Relaxed structures: P63/mmc Ti2GaN(0001) on Im-3m Fe(110)

6 cells of Ti2GaN(0001) on 8 of Fe(110), with [11-20] along [001]; the film is strained by +3.8% and −4.6% in the plane and +0.3% along its normal. The learned potential PET-MAD placed the film on the substrate, for up to three pairs of terminations. DFT then relaxed up to 6 Å on each side of the interface, with the rest of the substrate held and the rest of the film rigid, and the same atoms of each slab alone.

The interface (48 Fe, 12 Ga, 12 N and 24 Ti atoms), relaxed in r2SCAN+rVV10:
96
Lattice="1.6483 2.3311 0 -13.1865 9.3243 0 0 0 38.4" pbc="T T F"
Fe -1.648 1.166 7.474
Fe 0.824 1.165 7.474
Fe -4.945 3.497 7.474
Fe -2.473 3.497 7.474
Fe -8.242 5.828 7.474
Fe -5.769 5.828 7.474
Fe -11.538 8.159 7.474
Fe -9.066 8.159 7.474
Fe 0 0 9.493
Fe -3.297 2.331 9.493
Fe -0.824 2.331 9.493
Fe -6.593 4.662 9.493
Fe -4.121 4.662 9.493
Fe -9.89 6.993 9.493
Fe -7.417 6.993 9.493
Fe -10.714 9.324 9.493
Fe -1.648 1.166 11.511
Fe 0.824 1.166 11.511
Fe -4.945 3.497 11.511
Fe -2.473 3.497 11.511
Fe -8.242 5.828 11.511
Fe -5.769 5.828 11.511
Fe -11.538 8.159 11.511
Fe -9.066 8.159 11.511
Fe -0.842 2.306 13.522
Fe 1.63 2.308 13.521
Fe -6.576 4.689 13.521
Fe -4.115 4.671 13.536
Fe -1.656 4.651 13.537
Fe -9.881 7.006 13.537
Fe -7.398 7.021 13.521
Fe -10.719 9.318 13.536
Fe -0.052 3.432 15.546
Fe -8.195 5.902 15.545
Fe -5.72 5.894 15.541
Fe -12.406 10.425 15.542
Fe -4.927 3.517 15.556
Fe -2.495 3.468 15.56
Fe -9.044 8.194 15.559
Fe -9.9 10.47 15.556
Fe -0.936 2.118 17.572
Fe 1.498 2.164 17.568
Fe -1.699 4.554 17.608
Fe -4.086 4.754 17.598
Fe -6.482 4.867 17.566
Fe -9.799 7.083 17.607
Fe -7.249 7.177 17.57
Fe -10.784 9.267 17.597
Ti -0.663 3.205 19.778
Ti -3.735 3.525 19.802
Ti -5.169 6.188 19.785
Ti -8.178 6.564 19.777
Ti -9.504 9.355 19.802
Ti -12.493 9.819 19.786
N 0.77 2.171 20.978
N -2.242 2.547 20.978
N -3.664 5.215 20.977
N -6.725 5.558 20.977
N -8.084 8.274 20.978
N -11.073 8.724 20.977
Ti -0.792 1.509 22.122
Ti -2.175 4.215 22.12
Ti -5.229 4.563 22.117
Ti -6.621 7.252 22.121
Ti -9.634 7.654 22.12
Ti -10.98 10.417 22.117
Ga -0.775 3.181 24.279
Ga -3.797 3.57 24.279
Ga -5.17 6.289 24.279
Ga -8.192 6.678 24.279
Ga -9.566 9.398 24.279
Ga -12.588 9.786 24.279
Ti -0.853 1.488 26.415
Ti -2.227 4.208 26.415
Ti -5.249 4.596 26.415
Ti -6.623 7.316 26.415
Ti -9.644 7.704 26.415
Ti -11.018 10.424 26.415
N 0.713 2.13 27.577
N -2.309 2.518 27.577
N -3.682 5.238 27.577
N -6.704 5.626 27.577
N -8.078 8.346 27.577
N -11.1 8.734 27.577
Ti -0.741 3.158 28.73
Ti -3.763 3.546 28.73
Ti -5.136 6.266 28.73
Ti -8.158 6.654 28.73
Ti -9.532 9.374 28.73
Ti -12.554 9.763 28.73
Ga -0.814 1.461 30.893
Ga -2.188 4.181 30.893
Ga -5.21 4.569 30.893
Ga -6.583 7.289 30.893
Ga -9.605 7.677 30.893
Ga -10.979 10.397 30.893

The strained slab of P63/mmc Ti2GaN(0001) alone (12 Ga, 12 N and 24 Ti atoms), relaxed in r2SCAN+rVV10:
48
Lattice="1.6483 2.3311 0 -13.1865 9.3243 0 0 0 25.6" pbc="T T F"
Ti -0.719 3.14 7.274
Ti -3.741 3.528 7.273
Ti -5.115 6.248 7.273
Ti -8.136 6.636 7.273
Ti -9.51 9.356 7.273
Ti -12.532 9.744 7.274
N 0.742 2.106 8.4
N -2.28 2.495 8.4
N -3.653 5.214 8.4
N -6.675 5.602 8.4
N -8.048 8.322 8.4
N -11.07 8.711 8.4
Ti -0.819 1.462 9.548
Ti -2.192 4.181 9.548
Ti -5.214 4.57 9.549
Ti -6.587 7.289 9.548
Ti -9.609 7.678 9.548
Ti -10.983 10.397 9.548
Ga -0.755 3.165 11.712
Ga -3.777 3.554 11.712
Ga -5.15 6.273 11.712
Ga -8.172 6.662 11.712
Ga -9.546 9.381 11.712
Ga -12.568 9.77 11.712
Ti -0.833 1.472 13.848
Ti -2.207 4.192 13.848
Ti -5.229 4.58 13.848
Ti -6.602 7.3 13.848
Ti -9.624 7.688 13.848
Ti -10.998 10.408 13.848
N 0.733 2.114 15.01
N -2.288 2.502 15.01
N -3.662 5.222 15.01
N -6.684 5.61 15.01
N -8.058 8.33 15.01
N -11.079 8.718 15.01
Ti -0.72 3.142 16.163
Ti -3.742 3.53 16.163
Ti -5.116 6.25 16.163
Ti -8.138 6.638 16.163
Ti -9.511 9.358 16.163
Ti -12.533 9.746 16.163
Ga -0.794 1.445 18.326
Ga -2.168 4.165 18.326
Ga -5.19 4.553 18.326
Ga -6.563 7.273 18.326
Ga -9.585 7.661 18.326
Ga -10.959 10.381 18.326

The interface (48 Fe, 12 Ga, 12 N and 24 Ti atoms), relaxed in r2SCAN+rVV10:
96
Lattice="1.6483 2.3311 0 -13.1865 9.3243 0 0 0 38.4" pbc="T T F"
Fe -1.648 1.166 7.562
Fe 0.824 1.165 7.562
Fe -4.945 3.497 7.562
Fe -2.473 3.497 7.562
Fe -8.242 5.828 7.562
Fe -5.769 5.828 7.562
Fe -11.538 8.159 7.562
Fe -9.066 8.159 7.562
Fe 0 0 9.581
Fe -3.297 2.331 9.581
Fe -0.824 2.331 9.581
Fe -6.593 4.662 9.581
Fe -4.121 4.662 9.581
Fe -9.89 6.993 9.581
Fe -7.417 6.993 9.581
Fe -10.714 9.324 9.581
Fe -1.648 1.166 11.6
Fe 0.824 1.166 11.6
Fe -4.945 3.497 11.6
Fe -2.473 3.497 11.6
Fe -8.242 5.828 11.6
Fe -5.769 5.828 11.6
Fe -11.538 8.159 11.6
Fe -9.066 8.159 11.6
Fe -0.834 2.337 13.613
Fe 1.641 2.335 13.596
Fe -4.13 4.667 13.638
Fe -1.657 4.667 13.624
Fe -7.409 6.987 13.625
Fe -4.946 6.992 13.642
Fe -10.714 9.323 13.595
Fe -8.235 9.319 13.606
Fe 0.817 1.169 15.589
Fe -2.478 3.499 15.648
Fe -0.01 3.502 15.632
Fe -9.066 8.157 15.61
Fe -6.594 8.157 15.649
Fe -9.892 10.49 15.589
Fe -5.774 5.828 15.694
Fe -3.305 5.831 15.672
Fe -10.719 9.326 17.585
Fe -8.291 9.356 17.616
Fe -11.516 11.638 17.604
Fe -0.809 2.318 17.674
Fe -4.098 4.641 17.697
Fe -1.633 4.647 17.671
Fe -7.484 7.037 17.68
Fe -4.96 6.999 17.763
Ga 0.671 3.017 19.732
Ga -8.957 8.078 19.724
Ga -10.258 10.749 19.655
Ga -2.2 3.298 19.779
Ga -3.499 5.964 19.79
Ga -6.45 6.3 19.823
Ti -12.223 10.382 21.824
Ti -9.162 9.965 21.925
Ti -0.475 3.823 21.952
Ti -3.484 4.202 21.965
Ti -4.837 6.906 21.973
Ti -7.838 7.28 22.003
N -10.665 11.028 23.047
N -0.509 2.098 23.053
N -1.909 4.837 23.117
N -4.918 5.216 23.125
N -6.284 7.929 23.13
N -9.305 8.317 23.134
Ti 1.06 2.737 24.211
Ti -10.772 9.355 24.226
Ti -1.968 3.13 24.265
Ti -3.344 5.851 24.279
Ti -6.36 6.235 24.283
Ti -7.74 8.959 24.28
Ga -0.372 3.749 26.411
Ga -3.394 4.138 26.411
Ga -4.767 6.857 26.411
Ga -7.789 7.246 26.411
Ga -9.163 9.966 26.411
Ga -12.185 10.354 26.411
Ti 1.076 2.725 28.548
Ti -1.946 3.113 28.548
Ti -3.319 5.833 28.548
Ti -6.341 6.221 28.548
Ti -7.715 8.941 28.548
Ti -10.737 9.329 28.548
N -0.492 2.087 29.7
N -1.865 4.806 29.7
N -4.887 5.195 29.7
N -6.261 7.914 29.7
N -9.283 8.303 29.7
N -10.656 11.022 29.7
Ti -0.401 3.768 30.846
Ti -3.423 4.156 30.846
Ti -4.797 6.876 30.846
Ti -7.819 7.264 30.846
Ti -9.192 9.984 30.846
Ti -12.214 10.372 30.846

The strained slab of P63/mmc Ti2GaN(0001) alone (12 Ga, 12 N and 24 Ti atoms), relaxed in r2SCAN+rVV10:
48
Lattice="1.6483 2.3311 0 -13.1865 9.3243 0 0 0 25.6" pbc="T T F"
Ga 0.957 2.817 7.234
Ga -2.065 3.205 7.234
Ga -3.438 5.925 7.234
Ga -6.46 6.313 7.234
Ga -7.834 9.033 7.234
Ga -10.856 9.421 7.234
Ti -0.469 3.825 9.417
Ti -3.491 4.213 9.417
Ti -4.865 6.933 9.417
Ti -7.887 7.322 9.417
Ti -9.26 10.041 9.417
Ti -12.282 10.43 9.417
N -0.549 2.133 10.586
N -1.923 4.853 10.586
N -4.945 5.241 10.586
N -6.319 7.961 10.586
N -9.34 8.349 10.586
N -10.714 11.069 10.586
Ti 1.017 2.774 11.74
Ti -2.005 3.162 11.74
Ti -3.379 5.882 11.74
Ti -6.4 6.271 11.74
Ti -7.774 8.99 11.74
Ti -10.796 9.379 11.74
Ga -0.403 3.778 13.889
Ga -3.425 4.166 13.889
Ga -4.798 6.886 13.889
Ga -7.82 7.274 13.889
Ga -9.194 9.994 13.889
Ga -12.216 10.382 13.889
Ti 1.045 2.753 16.026
Ti -1.977 3.142 16.026
Ti -3.35 5.861 16.026
Ti -6.372 6.25 16.026
Ti -7.746 8.969 16.026
Ti -10.768 9.358 16.026
N -0.523 2.115 17.178
N -1.896 4.834 17.178
N -4.918 5.223 17.178
N -6.292 7.942 17.178
N -9.314 8.331 17.178
N -10.687 11.051 17.178
Ti -0.432 3.796 18.324
Ti -3.454 4.184 18.324
Ti -4.828 6.904 18.324
Ti -7.85 7.293 18.324
Ti -9.223 10.012 18.324
Ti -12.245 10.401 18.324
